Relaxed structures: amorphous SiO2/HfO2 with an oxide layer of 75% Ca and 25% Al

Each slab has the added oxide between SiO2 below and HfO2 above. Learned potentials melted, quenched and relaxed it. DFT then relaxed only its middle, for up to 12 steps.

A slab (Al2Ca6Hf24O105Si24), relaxed in r2SCAN:
161
Lattice="10.5 0 0 0 10.5 0 0 0 29" pbc="T T F"
O 6.974 1.133 5.429
O 4.211 0.313 5.61
O 9.504 0.503 5.619
O 8.792 3.213 5.619
O 1.548 0.157 5.653
Si 8.408 1.641 6.018
O 10.424 8.464 6.147
Si 5.689 0.572 6.28
Si 2.854 0.858 6.325
O 9.564 5.928 6.267
Si 0.152 10.073 6.313
O 3.076 2.492 6.4
O 7.142 5.053 6.546
Si 8.686 4.574 6.564
O 6.045 9.573 6.774
Si 9.586 7.378 7.044
O 8.088 7.968 7.143
O 4.683 4.481 7.163
O 5.433 1.809 7.316
Si 4.251 2.934 7.462
Si 5.97 5.375 7.609
O 8.391 1.663 7.652
O 5.741 6.997 7.688
Si 6.633 8.383 7.687
O 2.651 0.529 7.935
O 2.669 6.42 7.913
O 0.215 10.229 7.948
O 0.504 2.255 7.99
O 9.149 4.119 8.058
Si 9.465 2.589 8.454
Si 1.196 0.878 8.569
O 10.138 7.206 8.577
O 3.826 2.789 9.002
O 6.43 4.784 9.045
O 6.766 9.087 9.129
Si 2.263 5.982 9.301
O 1.875 4.447 9.838
O 9.379 2.133 10.013
O 1.298 1.057 10.169
Si 3.317 3.761 10.153
O 4.096 5.27 10.184
Si 10.357 7.223 10.171
Si 5.744 5.499 10.35
O 1.482 6.884 10.396
O 6.025 7.07 10.62
O 10.037 8.753 10.63
Si 6.294 8.694 10.653
Si 0.079 1.701 11.056
O 9.611 6.192 11.139
O 4.982 9.53 11.152
O 3.434 3.07 11.552
O 6.266 4.69 11.598
O 7.337 8.905 11.894
O 10.145 0.442 12.035
O 0.281 2.906 12.046
Si 10.29 9.322 12.113
Ca 0.776 5.022 12.449
O 1.183 8.62 12.564
Si 4.539 9.897 12.682
O 3.776 0.803 12.798
Ca 8.148 6.493 12.828
Si 3.883 2.426 12.989
O 5.472 2.745 13.193
Si 6.168 4.214 13.179
O 3.618 8.718 13.285
O 9.247 8.869 13.268
Si 7.598 9.511 13.519
Ca 9.008 2.333 13.571
O 7.707 4.219 13.574
O 2.506 6.406 13.721
Si 2.211 8.007 13.651
O 5.82 9.778 13.696
O 5.259 5.336 13.885
O 8.038 0.417 14.15
O 2.973 3.116 14.064
O 9.998 6.335 14.084
O 10.3 3.752 14.659
Al 3.857 5.799 14.796
O 7.403 8.337 14.758
O 1.685 8.588 15.082
Si 9.91 5.198 15.232
Ca 9.81 8.485 15.49
O 4.423 7.264 15.722
Hf 5.618 8.814 15.687
Ca 1.743 3.176 15.792
Al 2.402 10.001 15.817
O 4.134 10.33 15.798
O 1.22 0.766 15.864
O 8.518 5.463 16.048
O 3.611 4.917 16.315
O 0.67 5.446 16.267
O 6.094 9.898 17.358
O 6.207 7.429 17.495
O 9.71 9.977 17.466
Ca 7.897 0.892 17.591
O 5.849 2.038 17.647
O 9.89 2.197 17.609
O 9.643 7.442 17.638
O 2.472 9.783 17.597
O 2.71 1.956 17.7
Hf 4.455 6.046 17.732
Hf 4.397 0.637 17.785
Hf 7.897 6.164 17.781
Hf 0.779 0.68 17.881
O 2.564 6.971 17.958
O 6.377 4.904 18.123
Hf 0.696 6.091 18.119
O 9.292 5.078 18.736
O 1.167 4.352 18.939
O 4.135 4.473 19.059
Hf 5.967 3.261 19.187
Hf 6.183 8.687 19.218
Hf 9.557 8.796 19.23
Hf 2.694 3.135 19.319
Hf 9.771 3.249 19.261
Hf 2.608 8.559 19.258
O 4.381 9.792 19.303
O 7.835 9.863 19.391
O 0.849 9.791 19.469
O 7.867 2.448 19.584
O 4.476 7.274 19.643
O 0.895 1.95 19.744
O 7.832 7.29 19.651
O 4.393 1.948 19.754
O 0.8 7.307 19.777
O 2.622 3.2 21.381
O 6.133 3.198 21.384
O 9.63 3.2 21.384
O 2.626 8.448 21.376
O 6.134 8.448 21.378
O 9.629 8.449 21.377
O 2.624 0.671 21.576
O 6.13 0.67 21.573
O 9.627 0.672 21.579
O 2.628 5.92 21.577
O 6.126 5.918 21.573
O 9.625 5.919 21.577
Hf 0.876 1.787 21.868
Hf 4.377 1.785 21.86
Hf 7.878 1.789 21.866
Hf 0.876 7.034 21.858
Hf 4.378 7.035 21.861
Hf 7.877 7.036 21.859
Hf 2.625 4.448 22.968
Hf 9.626 4.449 22.97
Hf 6.127 4.451 22.967
Hf 2.626 9.696 22.963
Hf 6.129 9.7 22.963
Hf 9.626 9.696 22.964
O 0.878 3.153 23.344
O 4.373 3.154 23.332
O 7.881 3.154 23.342
O 0.879 8.399 23.333
O 4.378 8.403 23.332
O 7.88 8.403 23.334
O 0.875 0.342 23.394
O 4.377 0.344 23.386
O 7.876 0.346 23.393
O 0.875 5.596 23.391
O 4.378 5.596 23.394
O 7.873 5.597 23.391

A slab (Al2Ca6Hf24O105Si24), relaxed in r2SCAN:
161
Lattice="10.5 0 0 0 10.5 0 0 0 29" pbc="T T F"
O 3.003 5.303 5.451
O 2.218 7.992 5.485
O 0.328 6.162 5.684
O 0.389 10.054 5.721
O 3.007 0.001 6.014
O 3.948 2.685 6.005
Si 1.937 6.441 5.989
O 8.006 0.011 6.142
O 5.602 4.932 6.231
O 9.13 8.247 6.21
Si 1.809 9.397 6.247
Si 4.059 4.326 6.297
O 8.254 5.712 6.449
Si 9.46 9.825 6.505
Si 9.542 6.713 6.562
Si 3.913 1.186 6.724
O 5.473 0.71 6.88
Si 6.841 5.403 7.229
Si 6.946 0.243 7.386
O 2.064 6.485 7.614
O 3.537 4.511 7.778
O 1.465 8.93 7.809
O 9.767 10.467 7.995
O 6.519 6.773 8.052
O 10.076 6.903 8.089
O 3.166 1.264 8.169
O 7.665 1.368 8.337
O 7.048 4.171 8.284
O 6.835 9.361 8.256
Si 1.074 7.456 8.45
Si 9.141 1.09 9.011
Si 6.793 7.977 9.111
O 10.055 2.446 9.247
Si 3.208 4.148 9.31
O 1.551 4.394 9.516
Si 6.212 4.25 9.727
Si 3.269 1.179 9.802
O 8.167 7.404 9.799
O 4.667 4.801 9.879
Si 0.104 3.774 10.035
O 9.553 5.043 10.028
O 1.446 7.311 10.035
O 3.28 2.78 10.116
O 5.598 8.044 10.195
O 6.407 2.782 10.283
O 8.986 0.399 10.432
O 4.763 0.795 10.418
O 2.134 0.377 10.509
Si 8.435 6.035 10.62
O 7.025 5.225 10.771
Si 5.712 1.757 11.316
O 0.122 3.397 11.642
O 3.67 6.924 11.614
Si 2.019 7.033 11.553
Si 4.945 8.011 11.694
O 7.722 9.039 11.736
Si 8.23 0.063 11.793
O 6.94 0.978 12.01
O 1.532 5.559 12.149
O 8.707 6.559 12.176
O 4.47 9.307 12.399
O 5.048 2.678 12.469
Ca 2.438 10.127 12.511
O 1.361 8.043 12.605
Si 1.163 4.079 12.715
O 6.167 7.255 12.678
Si 7.731 7.806 12.752
O 2.288 2.995 12.905
O 9.296 0.211 12.972
Ca 5.553 5.052 13.29
Al 3.788 2.634 13.676
Ca 0.037 6.672 13.977
Ca 9.794 2.134 14.133
O 0.369 4.316 14.135
O 8.508 8.251 14.096
O 0.971 0.047 14.266
Al 9.896 9.699 14.334
O 3.592 1.079 14.445
O 4.198 3.935 14.738
O 7.441 2.152 14.966
O 6.741 5.368 15.181
O 0.015 8.441 15.5
O 9.092 0.198 15.567
Hf 2.187 0.681 15.679
O 1.047 2.288 15.816
O 1.284 6.115 15.999
Ca 5.831 3.318 16.09
Si 7.994 1.24 16.157
Hf 1.297 4.152 16.346
Si 7.132 5.887 16.635
Ca 8.397 8.775 16.621
O 2.43 9.359 16.604
O 6.948 0.243 16.95
O 8.731 5.828 16.951
Hf 1.173 7.807 16.973
O 6.674 7.404 17.098
O 8.714 2.276 17.16
O 3.044 1.039 17.642
O 6.309 4.984 17.741
O 2.745 4.12 17.764
O 0.091 4.012 17.885
O 2.952 7.392 18.038
O 6.024 2.387 18.249
O 10.029 7.754 18.186
O 9.981 0.295 18.346
Hf 3.164 9.626 18.492
Hf 9.596 5.602 18.776
O 5.156 9.281 18.779
Hf 6.431 0.47 18.877
Hf 9.716 2.262 18.87
Hf 3.087 2.449 19.138
Hf 3.053 5.715 19.096
Hf 6.394 7.697 19.107
O 7.783 9.232 19.131
Hf 6.391 3.881 19.42
O 8.47 3.997 19.384
O 1.448 9.28 19.355
Hf 9.932 9.298 19.502
O 1.206 1.927 19.636
O 1.099 5.971 19.617
O 4.342 4.048 19.671
O 8.009 6.542 19.706
O 4.797 6.583 19.73
O 4.475 1.044 19.752
O 8.046 1.338 19.778
O 2.881 2.657 21.337
O 6.378 2.658 21.333
O 9.879 2.659 21.334
O 2.881 7.905 21.32
O 6.385 7.908 21.319
O 9.888 7.905 21.317
O 2.882 0.13 21.524
O 6.381 0.132 21.528
O 9.884 0.132 21.521
O 2.884 5.375 21.52
O 6.383 5.379 21.512
O 9.883 5.378 21.517
Hf 1.133 1.246 21.816
Hf 4.632 1.247 21.82
Hf 8.133 1.247 21.817
Hf 1.134 6.493 21.8
Hf 4.633 6.494 21.799
Hf 8.133 6.496 21.798
Hf 2.883 3.91 22.918
Hf 6.382 3.914 22.913
Hf 9.881 3.912 22.916
Hf 2.882 9.154 22.908
Hf 6.383 9.156 22.909
Hf 9.884 9.155 22.905
O 1.128 2.612 23.29
O 4.634 2.615 23.293
O 8.13 2.617 23.289
O 1.133 5.055 23.334
O 4.634 5.06 23.334
O 8.13 5.061 23.332
O 1.132 7.857 23.276
O 4.636 7.862 23.271
O 8.135 7.863 23.271
O 1.133 10.299 23.337
O 4.629 10.303 23.343
O 8.136 10.303 23.338

A slab (Al2Ca6Hf24O105Si24), relaxed in r2SCAN:
161
Lattice="10.5 0 0 0 10.5 0 0 0 28" pbc="T T F"
O 2.867 2.865 5.15
O 5.545 3.432 5.116
O 0.218 3.483 5.111
O 0.972 0.906 5.248
O 7.656 1.917 5.185
O 0.403 8.743 5.305
O 8.999 10.304 5.305
O 10.279 6.094 5.422
O 8.203 4.44 5.521
Si 1.363 2.436 5.638
Si 7.058 3.302 5.733
O 2.228 7.192 5.835
Si 0.024 10.211 5.826
Si 9.795 4.607 5.872
Si 7.805 0.562 6.05
Si 4.264 2.882 5.996
Si 0.621 7.326 6.045
O 6.435 10.212 6.046
O 4.045 9.175 6.295
O 4.459 1.349 6.524
Si 3.308 7.849 6.843
Si 5.028 10.358 6.828
O 4.31 6.599 7.133
O 1.403 2.57 7.26
O 6.815 3.069 7.304
O 4.238 3.925 7.253
O 10.083 4.404 7.483
O 0.079 10.281 7.464
O 8.265 0.832 7.595
O 0.199 7.421 7.63
O 2.075 5.135 7.665
Si 3.682 5.298 7.887
Si 1.043 3.939 8.06
O 2.537 8.238 8.232
O 5.268 10.115 8.407
Si 9.358 0.05 8.516
O 6.734 5.129 8.812
Si 6.768 3.478 8.909
Si 1.135 7.847 8.893
O 8.714 9.144 9.044
O 5.93 7.644 9.084
O 4.206 5.51 9.419
O 8.203 3.111 9.628
O 1.082 3.738 9.625
Si 5.755 6.129 9.582
Si 5.418 9.088 9.656
O 9.648 0.991 9.797
O 5.635 2.919 9.906
O 1.334 6.59 9.918
O 0.704 9.07 9.869
Si 8.163 8.896 10.554
O 4.186 9.007 10.605
O 6.723 9.694 10.553
Si 8.881 2.124 10.697
O 8.029 7.346 11
Si 0.946 3.529 11.196
O 5.913 5.988 11.197
Ca 5.588 1.216 11.525
Si 1.447 6.479 11.519
Si 0.372 9.29 11.454
O 2.247 2.623 11.586
O 10.059 2.839 11.561
O 9.263 9.479 11.61
Ca 4.421 4.301 11.687
O 7.914 1.633 11.902
O 0.725 5.024 11.914
O 1.143 0.074 12.011
O 2.893 6.267 12.181
Si 7.014 6.764 12.189
O 0.775 7.832 12.157
O 3.657 0.439 12.549
Si 2.265 1.192 12.55
Ca 4.028 8.654 12.729
O 6.295 8.019 12.907
O 5.004 2.762 13.09
O 7.726 5.688 13.148
Al 8.265 1.58 13.688
O 4.804 5.553 13.728
O 1.681 1.841 13.886
Ca 9.771 4.871 13.945
Al 3.145 5.98 13.989
O 6.607 1.1 14.244
O 9.154 0.181 14.277
O 9.356 2.775 14.439
Si 5.624 2.406 14.534
O 2.893 7.586 14.544
Ca 7.402 9.163 14.544
O 2.171 4.726 14.706
O 6.75 3.576 14.894
Hf 0.31 1.071 15.097
Hf 6.21 5.459 15.098
O 1.267 9.887 15.28
O 7.435 7.041 15.382
O 4.538 2.379 15.775
Hf 2.953 3.712 16.206
Hf 2.383 8.56 16.181
O 4.558 5.247 16.405
O 1.548 2.249 16.636
O 9.734 5.458 16.584
O 6.674 9.45 16.634
Ca 8.521 3.401 16.653
O 4.138 8.962 16.747
O 9.674 1.353 16.826
O 9.19 8.798 17.026
O 7.054 5.106 17.16
Hf 8.254 6.903 17.18
O 7.034 1.89 17.251
Hf 8.029 0.117 17.467
O 1.327 7.426 17.484
O 2.147 4.62 17.765
O 1.453 10.276 18.023
Hf 0.422 5.337 18.246
Hf 0.54 1.575 18.291
Hf 5.365 5.514 18.298
Hf 5.426 8.907 18.251
Hf 5.463 1.672 18.424
O 6.709 7.244 18.383
Hf 0.174 8.813 18.404
O 4.664 3.54 18.75
O 9.999 3.528 18.672
O 4.256 0.156 18.824
O 9.569 0.097 18.927
O 9.628 6.953 18.867
O 4.271 7.094 18.851
O 6.767 0.008 18.95
O 0.311 1.813 20.485
O 5.56 1.812 20.483
O 0.312 5.313 20.486
O 5.562 5.314 20.485
O 0.312 8.812 20.484
O 5.562 8.812 20.485
O 3.033 1.811 20.679
O 8.283 1.81 20.678
O 3.033 5.309 20.68
O 8.284 5.309 20.68
O 3.034 8.808 20.68
O 8.283 8.809 20.68
Hf 4.146 0.06 20.968
Hf 9.397 0.06 20.967
Hf 4.147 3.559 20.968
Hf 9.399 3.559 20.968
Hf 4.148 7.059 20.969
Hf 9.398 7.06 20.969
Hf 1.561 1.808 22.068
Hf 6.81 1.808 22.068
Hf 1.561 5.308 22.071
Hf 6.812 5.308 22.07
Hf 1.562 8.806 22.07
Hf 6.811 8.807 22.069
O 0.266 0.062 22.442
O 5.515 0.063 22.441
O 0.265 3.562 22.442
O 5.516 3.562 22.44
O 0.265 7.063 22.444
O 5.515 7.062 22.444
O 2.707 0.058 22.491
O 7.957 0.058 22.491
O 2.707 3.558 22.494
O 7.957 3.558 22.493
O 2.706 7.056 22.493
O 7.956 7.057 22.492

A slab (Al2Ca6Hf24O105Si24), relaxed in r2SCAN:
161
Lattice="10.5 0 0 0 10.5 0 0 0 28" pbc="T T F"
O 1.528 5.65 5.045
O 10.086 7.745 5.144
O 2.357 2.89 5.246
O 7.409 8.107 5.232
O 4.692 8.739 5.185
O 2.846 0.21 5.293
O 0.362 1.265 5.319
O 3.949 4.829 5.669
Si 0.961 7.053 5.726
O 2.122 8.178 5.664
O 8.904 10.155 5.713
Si 1.901 1.433 5.808
Si 2.369 4.428 5.799
O 8.444 2.309 5.945
Si 8.849 8.543 5.865
Si 3.306 9.261 5.892
O 6.804 4.389 5.958
Si 5.981 8.136 5.996
Si 9.491 1.085 6.165
Si 5.364 5.053 6.439
O 5.612 6.641 6.479
Si 8.04 3.655 6.768
O 9.398 4.539 7.02
O 0.579 6.617 7.243
O 1.598 4.3 7.255
O 6.166 9.104 7.303
O 1.927 1.31 7.44
O 8.875 8.168 7.439
O 3.611 9.394 7.491
O 9.86 1.13 7.752
Si 0.256 5.11 7.758
O 5.057 4.369 7.87
O 7.438 3.297 8.246
Si 4.966 9.235 8.382
Si 0.757 1.27 8.557
O 5.167 0.295 8.759
Si 6.064 3.8 9.011
Si 9 8.158 9.046
O 0.239 5.271 9.353
O 0.529 2.567 9.499
O 8.506 6.643 9.491
O 1.18 0.072 9.615
O 0.02 8.259 9.602
O 4.896 8.29 9.665
O 8.182 9.387 9.745
O 5.296 2.658 9.812
Si 5.106 1.09 10.131
O 6.31 4.952 10.136
Si 9.419 5.512 10.244
Si 1.072 9.155 10.447
O 8.927 3.986 10.526
O 8.994 1.344 10.555
O 2.459 8.32 10.61
Si 9.914 2.678 10.721
Si 8 0.104 10.836
O 6.469 0.595 10.901
O 3.891 0.768 11.074
Si 4.027 8.036 11.056
O 4.414 6.428 11.326
Si 5.793 5.594 11.517
O 9.724 6.138 11.717
O 0.505 9.535 11.937
O 0.271 2.772 12.066
O 7.064 6.437 12.149
Ca 2.158 1.411 12.19
O 8.186 10.065 12.338
O 4.444 8.742 12.399
O 5.379 4.535 12.696
Si 8.556 6.445 12.8
Ca 5.522 0.036 13.021
Al 9.637 9.457 13.055
O 4.138 2.259 13.341
O 6.757 2.193 13.375
O 8.939 7.863 13.544
Si 5.499 3.124 13.563
Ca 0.391 3.854 14.092
O 8.731 5.487 14.088
O 9.915 0.095 14.374
O 1.433 1.797 14.493
Ca 4.067 5.675 14.606
Ca 7.946 1.408 15.046
O 5.353 3.738 15.112
Si 0.775 0.492 15.158
O 1.986 9.903 15.228
O 5.937 10.145 15.259
Ca 3.439 2.195 15.399
O 9.467 3.018 15.439
O 2.341 4.591 15.393
Hf 8.855 6.933 15.593
O 10.027 8.435 15.868
O 4.734 5.885 16.72
O 10.221 5.869 16.668
O 0.446 0.544 16.835
O 7.599 8.079 16.793
O 7.384 2.824 16.935
O 7.617 5.444 16.888
O 3.98 0.59 17.019
O 7.766 0.15 17.123
Hf 9.231 3.942 17.103
Hf 5.841 9.568 17.082
Hf 5.805 4.11 17.181
Al 2.287 4.347 17.156
O 3.947 8.412 17.246
Hf 2.406 9.65 17.181
O 3.818 3.394 17.33
O 0.773 3.471 17.426
Hf 9.364 9.395 17.473
O 1.088 8.365 17.973
O 2.323 5.706 18.433
Hf 4.311 6.765 18.423
Hf 0.37 6.601 18.51
Hf 7.497 1.543 18.594
Hf 7.529 6.711 18.552
Hf 0.63 1.767 18.668
Hf 3.982 1.757 18.696
O 9.248 2.63 18.697
O 5.93 7.932 18.692
O 5.79 2.733 18.791
O 9.211 7.865 18.778
O 5.825 0.166 18.926
O 2.265 0.168 18.965
O 9.266 5.33 19.04
O 5.833 5.362 18.97
O 9.46 0.148 19.085
O 2.305 2.691 19.231
O 0.563 1.242 20.673
O 4.064 1.24 20.675
O 7.566 1.243 20.674
O 0.566 6.49 20.672
O 4.065 6.491 20.67
O 7.564 6.493 20.672
O 0.569 3.964 20.869
O 4.067 3.964 20.869
O 7.566 3.966 20.868
O 0.571 9.215 20.87
O 4.067 9.214 20.87
O 7.566 9.216 20.869
Hf 2.317 5.079 21.157
Hf 5.817 5.079 21.156
Hf 9.317 5.079 21.155
Hf 2.319 10.329 21.16
Hf 5.817 10.329 21.159
Hf 9.319 10.329 21.157
Hf 0.567 2.492 22.258
Hf 4.067 2.494 22.259
Hf 7.567 2.494 22.258
Hf 0.568 7.742 22.257
Hf 4.066 7.741 22.257
Hf 7.566 7.743 22.256
O 2.315 1.201 22.629
O 5.817 1.201 22.629
O 9.317 1.197 22.63
O 5.815 6.449 22.627
O 9.316 6.447 22.627
O 2.319 6.45 22.626
O 2.317 3.642 22.686
O 5.817 3.641 22.684
O 9.317 3.638 22.68
O 2.317 8.891 22.689
O 5.817 8.89 22.685
O 9.318 8.887 22.68

A slab (Al2Ca6Hf24O105Si24), relaxed in r2SCAN:
161
Lattice="10.5 0 0 0 10.5 0 0 0 29" pbc="T T F"
O 2.196 9.582 5.473
O 3.457 1.497 5.613
O 4.907 9.695 5.632
O 2.229 6.995 5.758
O 3.56 4.339 5.856
O 10.252 8.343 5.989
Si 3.481 10.419 6.044
Si 1.383 8.343 6.192
O 7.583 8.795 6.244
Si 3.714 2.834 6.542
Si 2.72 5.62 6.522
Si 6.082 9.27 6.708
O 9.355 0.16 6.829
O 10.402 2.577 6.753
O 1.267 4.969 6.843
Si 9.071 9.065 6.9
O 5.261 2.635 7.063
O 6.335 0.138 7.524
Si 0.986 3.529 7.517
Si 9.438 1.567 7.609
O 2.467 2.821 7.639
O 5.471 8.047 7.572
O 3.37 10.364 7.684
O 7.912 2.169 7.762
O 3.667 6.087 7.769
O 1.453 8.596 7.798
Si 6.341 1.71 7.879
O 9.073 8.654 8.488
Si 4.519 7.212 8.581
Si 2.511 9.425 8.702
O 0.241 3.894 8.89
O 10.253 1.353 9.003
O 9.43 6.233 9.229
O 3.45 8.221 9.292
O 5.866 1.708 9.433
O 1.685 5.984 9.7
Si 9.108 7.687 9.745
Si 0.187 5.296 9.752
O 1.9 10.382 9.832
O 4.52 6.288 10.006
Si 0.722 0.986 10.288
O 7.673 7.655 10.463
Si 2.984 5.974 10.732
O 10.255 8.214 10.747
O 6.447 9.884 10.702
Si 6.18 1.021 10.87
O 1.417 2.3 10.921
O 10.315 5.081 11.281
O 7.559 1.643 11.399
O 2.908 4.492 11.405
O 10.457 0.196 11.469
Ca 4.312 9.104 11.546
Si 7.188 8.698 11.607
O 2.798 7.16 11.829
O 4.944 1.072 11.879
Si 10.083 9.219 12.02
Si 2.08 3.244 12.107
O 8.504 9.187 12.43
O 6.096 8.052 12.548
O 8.617 3.675 12.58
Si 9.908 4.62 12.788
Si 7.878 2.273 12.863
O 3.044 2.446 13.076
O 0.87 3.826 13.119
O 0.484 8.613 13.212
Al 2.116 7.901 13.284
O 3.181 9.305 13.397
O 8.964 1.295 13.592
Al 4.702 1.889 13.562
O 6.503 2.391 13.7
O 9.49 5.83 13.735
Ca 6.783 6.687 14.38
O 4.87 0.393 14.604
O 2.195 7.031 14.764
Si 3.988 9.571 14.797
Si 9.552 1.619 15.068
O 4.403 2.833 15.136
O 5.163 5.358 15.106
O 4.894 8.264 15.136
O 9.636 3.245 15.172
Ca 10.37 7.237 15.226
O 0.587 1.121 15.318
Ca 1.667 3.417 15.473
O 2.868 9.634 15.989
O 8.498 0.978 16.116
Si 4.625 4.115 16.056
Hf 3.839 6.795 16.063
Ca 6.237 1.615 16.156
O 0.533 5.365 16.371
O 8.062 6.16 16.391
O 3.216 4.813 16.55
Hf 9.176 4.468 16.723
Hf 1.554 0.299 16.921
O 2.715 1.813 17.388
O 7.811 3.189 17.411
O 5.318 3.585 17.422
O 5.338 6.595 17.391
O 10.302 7.856 17.584
O 10.352 2.751 17.74
O 2.834 7.259 17.824
O 6.829 8.764 17.933
O 10.306 10.437 17.871
Hf 0.988 6.319 18.108
Hf 8.826 1.315 18.154
Hf 7.16 6.787 18.151
O 6.734 1.097 18.406
O 9.653 5.252 18.604
O 2.134 10.193 18.819
Ca 4.157 5.316 19.04
Hf 6.645 3.267 19.14
O 6.579 5.204 19.239
Hf 3.233 1.419 19.277
O 1.717 4.87 19.271
Hf 9.985 8.909 19.312
Hf 3.261 8.595 19.41
O 4.554 10.256 19.447
Hf 0.112 3.685 19.498
Hf 6.592 9.825 19.489
O 8.572 10.369 19.669
O 8.579 2.633 19.836
O 8.449 7.664 19.773
O 1.31 7.759 19.849
O 1.491 2.192 19.946
O 4.84 2.536 19.865
O 4.875 7.543 19.9
O 3.194 3.656 21.531
O 6.697 3.658 21.53
O 10.195 3.657 21.529
O 3.192 8.904 21.511
O 6.694 8.905 21.513
O 10.195 8.905 21.512
O 3.199 1.131 21.72
O 6.698 1.134 21.721
O 10.197 1.134 21.72
O 3.196 6.379 21.714
O 6.696 6.379 21.713
O 10.195 6.379 21.712
Hf 1.448 2.248 22.016
Hf 4.947 2.248 22.017
Hf 8.447 2.249 22.016
Hf 1.446 7.496 21.996
Hf 4.947 7.496 21.996
Hf 8.447 7.495 21.996
Hf 3.196 4.916 23.11
Hf 6.696 4.916 23.11
Hf 10.196 4.915 23.109
Hf 3.197 10.158 23.099
Hf 6.698 10.159 23.1
Hf 10.197 10.159 23.099
O 1.448 0.809 23.536
O 4.949 0.808 23.538
O 8.447 0.808 23.538
O 1.444 3.623 23.485
O 4.946 3.624 23.484
O 8.445 3.623 23.485
O 1.445 6.065 23.529
O 4.946 6.066 23.531
O 8.446 6.065 23.531
O 1.447 8.871 23.464
O 4.945 8.87 23.463
O 8.449 8.868 23.464

A slab (Al2Ca6Hf24O105Si24), relaxed in r2SCAN:
161
Lattice="10.5 0 0 0 10.5 0 0 0 29" pbc="T T F"
O 2.8 1.732 5.354
O 3.78 4.45 5.447
O 2.109 9.531 5.586
O 5.702 6.305 5.702
O 2.849 6.98 5.779
Si 3.501 2.99 6.136
Si 4.111 5.93 6.098
O 8.087 7.658 6.172
Si 2.239 0.499 6.285
Si 1.842 8.138 6.428
O 0.204 7.961 6.484
O 4.866 2.257 6.626
O 8.111 5.045 6.575
Si 7.133 6.383 6.574
O 0.777 1.049 6.711
O 9.102 10.183 6.689
Si 9.228 8.556 6.942
O 8.94 2.442 6.999
Si 9.775 1.052 7.299
O 2.535 3.349 7.401
O 3.264 0.193 7.566
Si 8.142 3.76 7.6
O 4.159 5.885 7.722
O 6.579 3.515 7.878
O 2.259 8.384 7.997
Si 5.511 2.351 8.101
O 6.653 6.576 8.116
O 4.837 8.443 8.13
O 8.918 8.432 8.532
Si 3.508 9.333 8.46
Si 5.133 6.892 8.565
O 6.283 1.079 8.746
O 9.939 0.973 8.918
Si 2.794 3.078 8.97
O 8.663 4.085 9.111
O 4.367 2.756 9.169
O 1.77 2.004 9.541
O 2.851 4.487 9.764
O 6.779 9.45 9.924
O 4.082 9.952 9.861
Si 5.678 0.123 9.958
Si 8.09 8.481 9.987
Si 0.379 1.424 10.144
O 4.864 6.687 10.115
O 0.507 4.859 10.313
Si 9.609 4.116 10.437
O 7.438 7.074 10.506
O 10.038 2.583 10.947
O 0.8 0.187 11.066
Si 1.978 4.853 11.098
Si 6.015 6.796 11.249
O 5.383 0.898 11.311
O 8.96 8.92 11.278
O 8.912 4.901 11.664
Ca 4.772 3.001 11.807
O 6.15 5.254 11.831
O 2.168 6.286 11.777
O 7.282 3.071 12.082
O 2.344 3.64 12.116
O 5.56 7.825 12.373
Si 7.552 4.645 12.505
Ca 4.342 9.691 12.519
O 7.881 0.36 12.61
Si 1.078 10.175 12.592
O 2.17 9 12.71
Si 8.68 9.439 12.839
Si 7.652 1.864 13.182
O 10.185 9.855 13.304
O 1.639 1.036 13.352
Ca 0.458 3.12 13.508
O 6.071 1.881 13.689
Hf 1.881 6.894 13.691
O 7.657 5.321 13.94
O 8.059 8.439 13.95
O 8.859 2.388 14.067
O 0.875 5.224 14.252
O 3.89 0.775 14.441
Ca 6.089 7.039 14.418
O 3.496 6.493 14.672
Si 2.308 0.927 14.872
Si 5.437 1.048 14.938
O 0.455 7.804 14.855
O 6.128 10.109 14.972
Ca 9.472 6.202 15.17
O 1.757 10.079 15.513
O 1.909 2.272 15.673
Ca 2.698 4.557 15.866
Al 0.29 9.215 15.942
Al 7.446 9.464 15.981
O 5.642 2.062 16.132
O 9.156 10.017 16.1
O 6.736 7.916 16.478
O 0.996 5.428 17.352
O 6.815 5.418 17.45
O 0.613 8.283 17.449
O 7.184 0.067 17.52
O 3.681 3.038 17.649
O 3.799 5.707 17.596
O 3.795 8.21 17.626
O 0.448 0.361 17.697
Hf 9.067 1.274 17.66
O 3.788 0.532 17.774
O 10.44 2.818 17.945
Hf 5.515 6.931 17.852
Hf 2.024 1.753 18.031
Hf 2.143 7.073 18.015
Hf 5.512 1.781 18.072
O 7.61 2.641 18.148
Hf 0.398 4.477 19.038
Hf 7.216 4.434 19.079
Hf 3.781 4.368 19.189
O 5.732 8.406 19.227
O 9.044 8.49 19.238
Hf 0.315 9.463 19.186
Hf 3.844 9.594 19.164
Hf 7.391 9.512 19.293
O 5.487 3.253 19.433
O 9.036 0.553 19.531
O 2.012 3.225 19.46
O 9.071 5.213 19.511
O 2.081 8.438 19.528
O 5.522 5.777 19.639
O 5.591 0.434 19.664
O 2.08 0.472 19.658
O 2.071 5.783 19.65
O 0.314 4.571 21.305
O 3.815 4.57 21.302
O 7.315 4.569 21.304
O 0.313 9.82 21.302
O 3.815 9.819 21.303
O 7.314 9.819 21.303
O 0.314 1.847 21.499
O 3.815 1.846 21.498
O 7.315 1.847 21.5
O 0.316 7.098 21.496
O 3.815 7.097 21.5
O 7.316 7.096 21.5
Hf 2.064 0.734 21.785
Hf 5.565 0.733 21.787
Hf 9.063 0.735 21.787
Hf 2.064 5.984 21.788
Hf 5.565 5.984 21.788
Hf 9.065 5.984 21.787
Hf 0.315 3.32 22.888
Hf 3.815 3.32 22.886
Hf 7.315 3.321 22.888
Hf 0.315 8.569 22.885
Hf 3.815 8.57 22.887
Hf 7.316 8.569 22.887
O 2.064 2.173 23.31
O 5.565 2.174 23.311
O 9.065 2.175 23.312
O 2.068 4.614 23.26
O 5.561 4.615 23.26
O 9.062 4.616 23.262
O 2.064 7.424 23.312
O 5.566 7.424 23.312
O 9.067 7.423 23.312
O 2.063 9.864 23.258
O 5.564 9.864 23.26
O 9.063 9.864 23.26
